Relaxed structures from a DFT study of Cl substituting for Si at the Σ5 (210)[001] symmetric tilt grain boundary in fluorite NiSi2

They can include metastable forms and reference structures, such as a clean host or a free molecule. Learned potentials proposed many of the starting structures, and made any amorphous part.

A slab (ClNi84Si167), relaxed in r2SCAN with the first 42 atoms held:
252
Lattice="10.7722 0 0 5.3861 12.0437 0 0 0 38.74" pbc="T T F"
Si 4.012 5.509 17.195
Si 6.872 5.541 17.186
Si 9.374 5.605 17.165
Si 12.158 5.59 17.237
Si 12.091 11.531 17.195
Si 6.681 11.626 17.165
Si 9.465 11.612 17.237
Si 14.951 11.562 17.186
Ni 5.518 3.776 17.561
Ni 10.69 3.77 17.592
Ni 7.997 9.792 17.592
Ni 13.597 9.798 17.561
Si 9.658 1.778 18.172
Si 6.965 7.8 18.172
Si 6.601 1.78 18.279
Si 3.908 7.803 18.279
Si 2.777 2.06 18.673
Si 10.856 8.082 18.673
Si 12.164 4.05 19.293
Si 4.039 4.059 19.288
Ni 2.717 5.968 19.281
Si 9.471 10.072 19.293
Si 12.118 10.081 19.288
Ni 10.796 11.989 19.281
Si 9.286 4.133 19.361
Si 6.593 10.155 19.361
Si 6.804 3.947 19.474
Si 14.883 9.969 19.474
Ni 10.624 0.05 19.753
Ni 7.931 6.073 19.753
Si 1.223 1.742 20.458
Si 4.324 1.721 20.476
Ni 6.716 1.801 20.549
Si 9.167 1.834 20.487
Si 12.403 7.743 20.476
Ni 4.023 7.823 20.549
Si 9.302 7.764 20.458
Si 6.474 7.856 20.487
Ni 10.736 3.636 21.116
Ni 8.043 9.658 21.116
Ni 5.267 3.76 21.173
Ni 13.346 9.782 21.173
Cl 8.79 7.163 5.012
Si 9.465 1.686 6.462
Si 1.037 2.07 6.81
Si 8.959 8.082 6.919
Ni 8.181 5.847 7.142
Ni 5.41 11.96 7.125
Si 9.759 4.051 7.488
Si 6.584 4.199 7.543
Si 14.664 10.196 7.549
Si 4.059 4.175 7.647
Si 7.003 10.166 7.576
Si 12.113 10.166 7.642
Ni 12.241 4.133 7.717
Ni 9.454 10.114 7.697
Ni 8.021 2.359 8.132
Ni 2.867 2.22 8.205
Ni 10.922 8.253 8.229
Ni 5.345 8.435 8.18
Si 12.221 6.398 8.549
Si 4.143 0.363 8.562
Si 6.672 0.519 8.584
Si 4.033 6.558 8.578
Si 6.714 6.6 8.65
Si 1.437 0.491 8.774
Si 9.391 0.543 8.754
Si 9.516 6.519 8.787
Ni 5.377 4.827 9.51
Ni 10.777 4.751 9.522
Ni 13.432 10.86 9.501
Ni 8.101 10.813 9.568
Si 1.419 2.982 9.854
Si 6.731 3.011 9.888
Si 9.405 2.966 9.884
Si 6.737 9.002 9.884
Si 9.492 9.015 9.889
Si 14.803 9.039 9.898
Si 4.081 2.978 9.955
Si 12.156 9.003 9.965
Ni 5.427 1.174 10.52
Ni 10.786 1.186 10.541
Ni 8.094 7.211 10.535
Ni 13.501 7.191 10.498
Si 4.041 5.43 11.178
Si 6.755 5.439 11.154
Si 9.43 5.415 11.167
Si 12.161 5.428 11.153
Si 6.737 11.447 11.193
Si 14.828 11.448 11.172
Si 9.481 11.46 11.189
Si 12.114 11.453 11.194
Ni 8.086 3.609 11.739
Ni 5.389 9.627 11.74
Ni 2.717 3.617 11.79
Ni 10.804 9.636 11.809
Si 1.355 1.827 12.317
Si 4.071 1.803 12.3
Si 6.754 1.801 12.3
Si 9.44 1.817 12.315
Si 4.05 7.819 12.295
Si 6.75 7.835 12.307
Si 9.433 7.85 12.315
Si 12.158 7.819 12.299
Ni 2.719 0.046 12.978
Ni 8.094 0.024 12.976
Ni 5.399 6.051 12.969
Ni 10.799 6.062 12.953
Si 6.738 4.248 13.513
Si 9.453 4.259 13.512
Si 6.756 10.281 13.515
Si 14.821 10.262 13.523
Si 4.057 4.244 13.578
Si 12.133 4.254 13.566
Si 9.442 10.277 13.579
Si 12.138 10.263 13.594
Ni 5.414 2.418 14.08
Ni 10.772 2.447 14.097
Ni 13.493 8.434 14.084
Ni 8.078 8.471 14.093
Si 9.429 0.66 14.744
Si 6.733 6.684 14.738
Si 9.457 6.712 14.741
Si 6.758 0.642 14.755
Si 1.376 0.693 14.757
Si 4.041 0.675 14.787
Si 4.068 6.663 14.753
Si 12.117 6.691 14.778
Ni 8.097 4.905 15.268
Ni 5.405 10.924 15.274
Ni 2.703 4.895 15.369
Ni 10.781 10.92 15.378
Si 4.08 3.052 15.942
Si 6.775 3.058 15.856
Si 9.42 3.099 15.857
Si 4.081 9.076 15.858
Si 6.73 9.117 15.856
Si 12.16 9.073 15.943
Si 12.103 3.085 15.952
Si 9.409 9.108 15.952
Ni 2.687 1.306 16.56
Ni 8.097 1.273 16.564
Ni 5.404 7.293 16.564
Ni 10.765 7.327 16.553
Si 12.157 5.448 21.507
Si 4.002 5.647 21.487
Si 9.464 11.471 21.507
Si 12.081 11.669 21.487
Si 9.383 5.471 21.585
Si 6.691 11.493 21.585
Si 6.712 5.463 21.666
Si 14.791 11.485 21.666
Ni 2.716 1.215 22.197
Ni 10.795 7.237 22.196
Ni 8.157 1.229 22.425
Ni 5.464 7.25 22.425
Si 1.356 3.011 22.842
Si 6.722 3.005 22.782
Si 9.435 9.033 22.842
Si 14.801 9.027 22.783
Si 4.016 3.032 22.876
Si 9.463 3.026 22.933
Si 6.77 9.048 22.934
Si 12.095 9.054 22.876
Ni 8.104 4.832 23.442
Ni 2.673 4.867 23.364
Ni 5.412 10.853 23.442
Ni 10.752 10.888 23.364
Si 1.389 0.596 24.017
Si 4.038 0.619 24.006
Si 9.468 6.617 24.016
Si 12.117 6.641 24.006
Si 6.737 0.591 24.078
Si 9.473 0.591 24.109
Si 4.044 6.612 24.078
Si 6.78 6.613 24.109
Ni 5.387 2.394 24.643
Ni 13.466 8.416 24.643
Ni 10.851 2.388 24.69
Ni 8.158 8.41 24.69
Si 4.049 4.213 25.195
Si 6.739 4.181 25.232
Si 9.461 4.191 25.241
Si 12.161 4.219 25.22
Si 6.768 10.213 25.241
Si 9.468 10.241 25.221
Si 12.128 10.235 25.195
Si 14.819 10.202 25.232
Ni 10.803 6.004 25.789
Ni 8.11 12.026 25.79
Ni 5.393 5.978 25.869
Ni 13.472 12 25.869
Si 4.073 1.769 26.445
Si 12.152 7.79 26.445
Si 1.395 1.757 26.468
Si 6.737 1.776 26.458
Si 9.444 1.756 26.452
Si 4.044 7.798 26.458
Si 6.751 7.778 26.452
Si 9.474 7.779 26.468
Ni 2.747 3.577 27.003
Ni 8.096 3.55 27.009
Ni 5.403 9.572 27.009
Ni 10.825 9.598 27.003
Si 9.424 5.381 27.587
Si 12.163 5.386 27.581
Si 6.731 11.403 27.587
Si 9.47 11.408 27.581
Si 6.749 5.339 27.677
Si 4.069 5.362 27.678
Si 12.148 11.384 27.678
Si 14.828 11.361 27.677
Ni 10.785 1.12 28.191
Ni 5.41 1.159 28.22
Ni 8.092 7.141 28.191
Ni 13.488 7.18 28.22
Si 1.337 2.936 28.802
Si 9.416 8.957 28.802
Si 4.052 2.943 28.889
Si 9.451 2.912 28.852
Si 6.758 8.934 28.853
Si 12.13 8.965 28.889
Si 6.771 2.967 28.96
Si 4.078 8.988 28.96
Ni 10.788 4.751 29.221
Ni 8.095 10.773 29.221
Ni 5.402 4.742 29.411
Ni 13.482 10.764 29.411
Si 3.985 0.49 29.995
Si 6.826 0.529 30.021
Si 12.064 6.511 29.996
Si 4.132 6.551 30.021
Si 9.499 0.49 30.105
Si 6.805 6.512 30.104
Si 1.239 0.382 30.212
Si 9.318 6.404 30.211
Ni 2.582 2.253 30.549
Ni 10.661 8.274 30.549
Ni 8.193 2.323 30.626
Ni 5.5 8.344 30.626
Si 9.596 4.1 31.179
Si 12.043 4.114 31.161
Si 6.904 10.121 31.179
Si 9.35 10.136 31.161
Si 4.048 4.039 31.253
Si 12.127 10.062 31.253
Ni 2.701 5.902 31.626
Ni 10.78 11.925 31.625
Si 6.528 1.872 32.074
Si 3.835 7.893 32.074
Si 4.156 1.774 32.237
Si 12.235 7.796 32.236

A slab (ClNi84Si167), relaxed in r2SCAN with the first 42 atoms held:
252
Lattice="10.7722 0 0 5.3861 12.0437 0 0 0 38.74" pbc="T T F"
Si 4.012 5.509 17.195
Si 6.872 5.541 17.186
Si 9.374 5.605 17.165
Si 12.158 5.59 17.237
Si 12.091 11.531 17.195
Si 6.681 11.626 17.165
Si 9.465 11.612 17.237
Si 14.951 11.562 17.186
Ni 5.518 3.776 17.561
Ni 10.69 3.77 17.592
Ni 7.997 9.792 17.592
Ni 13.597 9.798 17.561
Si 9.658 1.778 18.172
Si 6.965 7.8 18.172
Si 6.601 1.78 18.279
Si 3.908 7.803 18.279
Si 2.777 2.06 18.673
Si 10.856 8.082 18.673
Si 12.164 4.05 19.293
Si 4.039 4.059 19.288
Ni 2.717 5.968 19.281
Si 9.471 10.072 19.293
Si 12.118 10.081 19.288
Ni 10.796 11.989 19.281
Si 9.286 4.133 19.361
Si 6.593 10.155 19.361
Si 6.804 3.947 19.474
Si 14.883 9.969 19.474
Ni 10.624 0.05 19.753
Ni 7.931 6.073 19.753
Si 1.223 1.742 20.458
Si 4.324 1.721 20.476
Ni 6.716 1.801 20.549
Si 9.167 1.834 20.487
Si 12.403 7.743 20.476
Ni 4.023 7.823 20.549
Si 9.302 7.764 20.458
Si 6.474 7.856 20.487
Ni 10.736 3.636 21.116
Ni 8.043 9.658 21.116
Ni 5.267 3.76 21.173
Ni 13.346 9.782 21.173
Si 9.52 1.737 6.506
Si 6.823 7.757 6.504
Si 1.123 2.016 6.761
Si 9.197 8.044 6.765
Ni 8.14 5.954 7.135
Ni 5.448 11.974 7.135
Si 9.7 4.136 7.477
Si 6.626 4.196 7.547
Si 7.01 10.156 7.476
Si 14.704 10.217 7.546
Si 4.105 4.176 7.628
Si 12.182 10.198 7.629
Ni 12.172 4.109 7.695
Ni 9.486 10.135 7.697
Ni 8.039 2.371 8.141
Ni 5.345 8.393 8.141
Ni 2.889 2.254 8.201
Ni 10.967 8.275 8.201
Si 4.143 0.371 8.549
Si 12.221 6.391 8.547
Si 6.699 0.512 8.589
Si 4.006 6.533 8.588
Si 1.444 0.541 8.796
Si 9.411 0.557 8.763
Si 6.718 6.58 8.763
Si 9.523 6.562 8.796
Ni 5.396 4.84 9.511
Ni 10.764 4.782 9.515
Ni 8.072 10.804 9.514
Ni 13.475 10.862 9.511
Si 1.411 3.006 9.84
Si 9.491 9.029 9.841
Si 6.74 3.007 9.898
Si 9.414 2.984 9.893
Si 4.046 9.029 9.898
Si 6.721 9.006 9.892
Si 4.096 2.992 9.95
Si 12.174 9.013 9.95
Ni 5.425 1.169 10.506
Ni 13.504 7.191 10.506
Ni 10.795 1.21 10.556
Ni 8.102 7.232 10.556
Si 4.046 5.434 11.183
Si 6.763 5.443 11.183
Si 9.43 5.427 11.174
Si 12.163 5.43 11.154
Si 6.737 11.449 11.174
Si 9.47 11.451 11.154
Si 12.126 11.456 11.184
Si 14.842 11.464 11.183
Ni 8.087 3.613 11.746
Ni 5.394 9.634 11.746
Ni 2.725 3.621 11.783
Ni 10.804 9.643 11.784
Si 1.364 1.84 12.321
Si 4.074 1.803 12.29
Si 6.75 1.801 12.295
Si 9.445 1.827 12.321
Si 4.057 7.823 12.295
Si 6.752 7.849 12.321
Si 12.153 7.825 12.29
Si 9.443 7.862 12.321
Ni 2.722 0.042 12.957
Ni 8.094 0.036 12.977
Ni 5.401 6.058 12.976
Ni 10.801 6.064 12.957
Si 6.739 4.249 13.522
Si 9.456 4.261 13.516
Si 6.763 10.283 13.516
Si 14.818 10.271 13.522
Si 4.059 4.248 13.58
Si 12.138 4.256 13.564
Si 9.445 10.277 13.565
Si 12.138 10.27 13.581
Ni 5.412 2.419 14.076
Ni 10.779 2.452 14.102
Ni 13.491 8.44 14.075
Ni 8.085 8.474 14.102
Si 1.38 0.691 14.746
Si 9.431 0.666 14.745
Si 6.738 6.688 14.744
Si 9.459 6.713 14.746
Si 6.758 0.647 14.755
Si 4.041 0.673 14.777
Si 4.065 6.668 14.755
Si 12.12 6.694 14.777
Ni 8.099 4.904 15.271
Ni 5.405 10.926 15.271
Ni 2.704 4.897 15.369
Ni 10.783 10.92 15.369
Si 4.08 3.054 15.94
Si 6.774 3.056 15.856
Si 9.423 3.098 15.858
Si 4.081 9.078 15.856
Si 6.73 9.12 15.858
Si 12.16 9.075 15.939
Si 12.106 3.088 15.955
Si 9.413 9.11 15.955
Ni 2.689 1.305 16.555
Ni 8.097 1.273 16.565
Ni 5.404 7.295 16.565
Ni 10.768 7.327 16.555
Si 12.158 5.447 21.506
Si 4 5.646 21.486
Si 9.46 11.473 21.503
Si 12.08 11.671 21.482
Si 9.382 5.47 21.587
Si 6.691 11.494 21.59
Si 6.712 5.462 21.668
Si 14.791 11.484 21.671
Ni 2.714 1.219 22.202
Ni 10.796 7.237 22.199
Ni 8.157 1.226 22.427
Ni 5.463 7.248 22.421
Si 1.35 3.01 22.847
Si 6.72 3.002 22.785
Si 9.434 9.035 22.84
Si 14.804 9.028 22.777
Si 4.021 3.031 22.882
Si 9.462 3.025 22.936
Si 6.766 9.047 22.932
Si 12.093 9.058 22.872
Ni 10.75 10.897 23.347
Ni 8.101 4.827 23.444
Ni 2.671 4.864 23.365
Ni 5.412 10.853 23.45
Si 1.385 0.6 24.023
Si 4.037 0.621 24.013
Si 9.463 6.613 24.013
Si 12.118 6.639 24.01
Si 6.74 0.589 24.085
Si 9.469 0.59 24.116
Si 4.042 6.61 24.074
Si 6.776 6.61 24.108
Ni 13.472 8.422 24.632
Ni 5.394 2.392 24.652
Ni 10.84 2.389 24.7
Ni 8.155 8.41 24.681
Si 4.046 4.207 25.198
Si 6.744 4.176 25.24
Si 12.16 4.214 25.223
Si 12.127 10.243 25.177
Si 14.822 10.204 25.242
Si 9.459 10.25 25.198
Si 9.448 4.189 25.254
Si 6.766 10.21 25.253
Ni 10.795 5.997 25.789
Ni 8.106 12.028 25.795
Ni 5.392 5.973 25.869
Ni 13.473 11.995 25.88
Si 4.049 7.802 26.441
Si 6.748 7.777 26.445
Si 12.128 7.803 26.41
Si 1.385 1.751 26.476
Si 4.081 1.759 26.458
Si 6.739 1.773 26.477
Si 9.433 1.757 26.464
Si 9.466 7.78 26.458
Ni 2.747 3.563 27.01
Ni 8.091 3.554 27.043
Ni 5.41 9.566 27.031
Ni 10.815 9.624 26.959
Si 9.442 5.375 27.611
Si 12.16 5.38 27.573
Si 6.725 11.409 27.592
Si 9.455 11.405 27.594
Si 6.732 5.337 27.692
Si 4.053 5.364 27.666
Si 14.817 11.348 27.698
Si 12.156 11.372 27.698
Ni 5.42 1.146 28.246
Ni 10.767 1.115 28.198
Ni 8.086 7.135 28.177
Ni 13.454 7.195 28.155
Si 9.402 8.97 28.743
Si 1.337 2.921 28.807
Si 12.093 8.967 28.847
Si 4.044 2.929 28.908
Si 9.471 2.933 28.881
Si 6.737 8.905 28.907
Si 6.761 2.975 29.003
Si 4.083 8.957 28.954
Ni 8.075 10.761 29.235
Ni 10.839 4.771 29.265
Ni 5.359 4.753 29.433
Ni 13.481 10.713 29.453
Si 4.045 6.577 29.929
Si 3.968 0.484 30.005
Si 12.13 6.552 30.008
Si 6.843 0.501 30.05
Si 9.498 0.477 30.114
Si 6.831 6.474 30.068
Si 1.232 0.363 30.245
Si 9.313 6.388 30.225
Ni 10.627 8.257 30.475
Ni 2.568 2.248 30.555
Ni 8.208 2.321 30.642
Ni 5.489 8.242 30.644
Si 9.632 4.108 31.217
Si 12.117 4.17 31.183
Si 6.919 10.092 31.225
Si 9.367 10.117 31.154
Si 4.01 4.009 31.291
Si 12.057 10.035 31.29
Ni 10.764 11.928 31.63
Ni 2.76 6.01 31.707
Si 6.528 1.864 32.082
Si 12.037 7.745 32.227
Si 4.14 1.757 32.256
Cl 4.419 7.474 32.594

A slab (ClNi84Si167), relaxed in r2SCAN with the first 42 atoms held:
252
Lattice="10.7722 0 0 5.3861 12.0437 0 0 0 38.74" pbc="T T F"
Si 4.012 5.509 17.195
Si 6.872 5.541 17.186
Si 9.374 5.605 17.165
Si 12.158 5.59 17.237
Si 12.091 11.531 17.195
Si 6.681 11.626 17.165
Si 9.465 11.612 17.237
Si 14.951 11.562 17.186
Ni 5.518 3.776 17.561
Ni 10.69 3.77 17.592
Ni 7.997 9.792 17.592
Ni 13.597 9.798 17.561
Si 9.658 1.778 18.172
Si 6.965 7.8 18.172
Si 6.601 1.78 18.279
Si 3.908 7.803 18.279
Si 2.777 2.06 18.673
Si 10.856 8.082 18.673
Si 12.164 4.05 19.293
Si 4.039 4.059 19.288
Ni 2.717 5.968 19.281
Si 9.471 10.072 19.293
Si 12.118 10.081 19.288
Ni 10.796 11.989 19.281
Si 9.286 4.133 19.361
Si 6.593 10.155 19.361
Si 6.804 3.947 19.474
Si 14.883 9.969 19.474
Ni 10.624 0.05 19.753
Ni 7.931 6.073 19.753
Si 1.223 1.742 20.458
Si 4.324 1.721 20.476
Ni 6.716 1.801 20.549
Si 9.167 1.834 20.487
Si 12.403 7.743 20.476
Ni 4.023 7.823 20.549
Si 9.302 7.764 20.458
Si 6.474 7.856 20.487
Ni 10.736 3.636 21.116
Ni 8.043 9.658 21.116
Ni 5.267 3.76 21.173
Ni 13.346 9.782 21.173
Si 9.517 1.738 6.507
Si 6.824 7.76 6.507
Si 1.12 2.018 6.764
Si 9.199 8.04 6.764
Ni 8.138 5.953 7.137
Ni 5.445 11.975 7.137
Si 9.699 4.136 7.478
Si 6.623 4.196 7.548
Si 7.006 10.158 7.478
Si 14.703 10.218 7.548
Si 4.1 4.178 7.63
Si 12.179 10.2 7.63
Ni 12.174 4.111 7.698
Ni 9.481 10.133 7.698
Ni 8.036 2.371 8.143
Ni 5.343 8.393 8.143
Ni 2.887 2.253 8.203
Ni 10.966 8.275 8.202
Si 4.14 0.37 8.55
Si 12.219 6.392 8.55
Si 6.697 0.511 8.59
Si 4.004 6.533 8.589
Si 1.442 0.541 8.798
Si 9.408 0.558 8.765
Si 6.715 6.58 8.764
Si 9.521 6.563 8.798
Ni 5.394 4.84 9.513
Ni 10.763 4.782 9.516
Ni 8.069 10.804 9.516
Ni 13.473 10.861 9.513
Si 1.409 3.006 9.842
Si 9.489 9.028 9.841
Si 6.737 3.007 9.899
Si 9.412 2.984 9.894
Si 4.045 9.029 9.899
Si 6.719 9.006 9.894
Si 4.094 2.992 9.952
Si 12.173 9.013 9.952
Ni 5.423 1.169 10.507
Ni 13.502 7.191 10.507
Ni 10.792 1.21 10.558
Ni 8.099 7.232 10.558
Si 4.044 5.434 11.184
Si 6.761 5.442 11.184
Si 9.428 5.427 11.175
Si 12.161 5.429 11.155
Si 6.735 11.449 11.175
Si 9.468 11.451 11.155
Si 12.123 11.456 11.184
Si 14.84 11.464 11.184
Ni 8.085 3.613 11.747
Ni 5.392 9.634 11.747
Ni 2.723 3.621 11.785
Ni 10.802 9.643 11.784
Si 1.362 1.84 12.322
Si 4.072 1.803 12.291
Si 6.748 1.801 12.296
Si 9.443 1.827 12.322
Si 4.055 7.823 12.296
Si 6.75 7.849 12.322
Si 12.151 7.824 12.291
Si 9.441 7.862 12.322
Ni 2.72 0.043 12.957
Ni 8.092 0.036 12.977
Ni 5.399 6.058 12.978
Ni 10.799 6.064 12.957
Si 6.737 4.249 13.523
Si 9.454 4.261 13.517
Si 6.762 10.283 13.517
Si 14.816 10.271 13.523
Si 4.058 4.248 13.581
Si 12.137 4.256 13.565
Si 9.444 10.277 13.565
Si 12.137 10.269 13.581
Ni 5.41 2.419 14.076
Ni 10.777 2.452 14.102
Ni 13.489 8.44 14.076
Ni 8.084 8.474 14.102
Si 1.379 0.691 14.747
Si 9.43 0.666 14.745
Si 6.737 6.688 14.745
Si 9.458 6.713 14.746
Si 6.757 0.647 14.756
Si 4.04 0.673 14.778
Si 4.064 6.668 14.756
Si 12.119 6.694 14.777
Ni 8.098 4.904 15.271
Ni 5.405 10.926 15.271
Ni 2.702 4.897 15.369
Ni 10.781 10.919 15.37
Si 4.08 3.054 15.94
Si 6.773 3.056 15.857
Si 9.422 3.098 15.859
Si 4.08 9.078 15.856
Si 6.729 9.12 15.859
Si 12.159 9.075 15.94
Si 12.105 3.088 15.955
Si 9.412 9.109 15.955
Ni 2.688 1.305 16.555
Ni 8.096 1.273 16.565
Ni 5.403 7.295 16.565
Ni 10.767 7.327 16.555
Si 12.157 5.448 21.508
Si 4.002 5.648 21.485
Si 9.463 11.471 21.508
Si 12.081 11.668 21.489
Si 9.383 5.471 21.583
Si 6.691 11.494 21.585
Si 6.713 5.464 21.664
Si 14.791 11.485 21.666
Ni 2.716 1.215 22.2
Ni 10.793 7.236 22.194
Ni 8.156 1.229 22.424
Ni 5.464 7.25 22.425
Si 1.357 3.013 22.844
Si 6.719 3.003 22.785
Si 9.435 9.032 22.841
Si 14.801 9.028 22.779
Si 4.017 3.031 22.878
Si 9.467 3.024 22.934
Si 6.77 9.048 22.933
Si 12.093 9.054 22.874
Ni 8.106 4.831 23.439
Ni 2.676 4.867 23.363
Ni 5.413 10.853 23.439
Ni 10.75 10.888 23.366
Si 1.39 0.592 24.021
Si 4.035 0.616 24.012
Si 9.47 6.616 24.015
Si 12.12 6.641 24.002
Si 6.736 0.59 24.077
Si 9.475 0.593 24.107
Si 4.045 6.613 24.08
Si 6.78 6.611 24.108
Ni 5.384 2.391 24.65
Ni 13.464 8.418 24.635
Ni 10.855 2.386 24.691
Ni 8.156 8.41 24.688
Si 4.049 4.214 25.196
Si 6.741 4.179 25.227
Si 9.466 4.19 25.237
Si 12.165 4.218 25.224
Si 6.764 10.213 25.241
Si 9.464 10.24 25.22
Si 12.129 10.234 25.199
Si 14.819 10.201 25.227
Ni 10.813 5.999 25.783
Ni 8.107 12.023 25.804
Ni 5.398 5.98 25.872
Ni 13.474 11.998 25.863
Si 4.041 7.8 26.445
Si 12.15 7.788 26.437
Si 1.391 1.762 26.477
Si 4.07 1.767 26.454
Si 6.737 1.766 26.46
Si 9.449 1.752 26.452
Si 6.754 7.78 26.451
Si 9.483 7.777 26.457
Ni 8.103 3.546 26.996
Ni 2.743 3.582 27.008
Ni 5.399 9.571 27.008
Ni 10.825 9.596 27.003
Si 9.438 5.376 27.578
Si 12.154 5.396 27.607
Si 6.715 11.406 27.593
Si 9.467 11.395 27.59
Si 6.757 5.334 27.667
Si 4.067 5.362 27.674
Si 12.153 11.379 27.676
Si 14.832 11.372 27.671
Ni 5.415 1.141 28.234
Ni 10.781 1.133 28.204
Ni 8.111 7.138 28.177
Ni 13.481 7.187 28.202
Si 1.324 2.959 28.808
Si 6.752 8.909 28.849
Si 9.412 8.966 28.788
Si 4.034 2.93 28.886
Si 9.44 2.923 28.861
Si 6.771 2.961 28.917
Si 12.17 8.948 28.895
Si 4.098 8.982 28.974
Ni 10.775 4.767 29.234
Ni 8.068 10.755 29.228
Ni 5.41 4.728 29.392
Ni 13.495 10.764 29.396
Si 4.081 6.568 29.945
Si 3.91 0.507 29.953
Si 6.849 0.517 30.061
Si 9.482 0.508 30.119
Si 6.835 6.483 30.076
Si 12.12 6.516 30.136
Si 1.208 0.377 30.235
Si 9.345 6.431 30.231
Ni 2.538 2.249 30.548
Ni 10.683 8.314 30.5
Ni 8.151 2.348 30.625
Ni 5.519 8.26 30.638
Si 11.991 10.191 31.128
Si 9.57 4.118 31.179
Si 11.997 4.094 31.177
Si 6.871 10.08 31.18
Si 9.34 10.13 31.177
Si 4.218 3.856 31.277
Ni 2.861 5.675 31.595
Ni 10.685 12.017 31.565
Si 6.307 2.108 31.946
Si 3.98 1.652 32.318
Si 4.269 7.271 32.252
Cl 12.949 9.654 32.914
